Relaxed structures: CsRbSb2O6

In CsRbSb2O6, one Rb atom in 4 was replaced by Sr, Ba or Tl. All runs used one cell of 40 atoms, in which the atoms and the lattice relaxed.

CsRbSb2O6 (Fm-3m), relaxed in r2SCAN (VASP):
{"group": "Fm-3m", "cell": {"a": 8.163}, "sites": [["Cs", "4b", 0, 0, 0.5], ["O", "24d", 0, 0.25, 0.25], ["Rb", "4a", 0, 0, 0], ["Sb", "8c", 0.25, 0.25, 0.25]]}

Sr substituting for Rb in CsRbSb2O6 (Fm-3m), 1 in 4, relaxed in r2SCAN (VASP):
{"group": "Pm-3m", "cell": {"a": 8.179}, "sites": [["Cs", "1b", 0.5, 0.5, 0.5], ["Cs", "3d", 0, 0, 0.5], ["O", "12i", 0, 0.241, 0.241], ["O", "12j", 0.2489, 0.2489, 0.5], ["Rb", "3c", 0, 0.5, 0.5], ["Sb", "8g", 0.2505, 0.2505, 0.2505], ["Sr", "1a", 0, 0, 0]]}

Sr substituting for Rb in CsRbSb2O6 (Fm-3m), 1 in 4, relaxed in PBEsol (VASP):
{"group": "Pm-3m", "cell": {"a": 8.182}, "sites": [["Cs", "1b", 0.5, 0.5, 0.5], ["Cs", "3d", 0, 0, 0.5], ["O", "12i", 0, 0.2399, 0.2399], ["O", "12j", 0.2486, 0.2486, 0.5], ["Rb", "3c", 0, 0.5, 0.5], ["Sb", "8g", 0.2505, 0.2505, 0.2505], ["Sr", "1a", 0, 0, 0]]}

Ba substituting for Rb in CsRbSb2O6 (Fm-3m), 1 in 4, relaxed in r2SCAN (VASP):
{"group": "Pm-3m", "cell": {"a": 8.2}, "sites": [["Ba", "1a", 0, 0, 0], ["Cs", "1b", 0.5, 0.5, 0.5], ["Cs", "3d", 0, 0, 0.5], ["O", "12i", 0, 0.2449, 0.2449], ["O", "12j", 0.2495, 0.2495, 0.5], ["Rb", "3c", 0, 0.5, 0.5], ["Sb", "8g", 0.2514, 0.2514, 0.2514]]}

Ba substituting for Rb in CsRbSb2O6 (Fm-3m), 1 in 4, relaxed in PBEsol (VASP):
{"group": "Pm-3m", "cell": {"a": 8.201}, "sites": [["Ba", "1a", 0, 0, 0], ["Cs", "1b", 0.5, 0.5, 0.5], ["Cs", "3d", 0, 0, 0.5], ["O", "12i", 0, 0.2439, 0.2439], ["O", "12j", 0.2492, 0.2492, 0.5], ["Rb", "3c", 0, 0.5, 0.5], ["Sb", "8g", 0.2513, 0.2513, 0.2513]]}

Tl substituting for Rb in CsRbSb2O6 (Fm-3m), 1 in 4, relaxed in r2SCAN (VASP):
{"group": "Pm-3m", "cell": {"a": 8.175}, "sites": [["Cs", "1b", 0.5, 0.5, 0.5], ["Cs", "3d", 0, 0, 0.5], ["O", "12i", 0, 0.245, 0.245], ["O", "12j", 0.2494, 0.2494, 0.5], ["Rb", "3c", 0, 0.5, 0.5], ["Sb", "8g", 0.2505, 0.2505, 0.2505], ["Tl", "1a", 0, 0, 0]]}

Tl substituting for Rb in CsRbSb2O6 (Fm-3m), 1 in 4, relaxed in PBEsol (VASP):
{"group": "Pm-3m", "cell": {"a": 8.183}, "sites": [["Cs", "1b", 0.5, 0.5, 0.5], ["Cs", "3d", 0, 0, 0.5], ["O", "12i", 0, 0.244, 0.244], ["O", "12j", 0.2492, 0.2492, 0.5], ["Rb", "3c", 0, 0.5, 0.5], ["Sb", "8g", 0.2505, 0.2505, 0.2505], ["Tl", "1a", 0, 0, 0]]}
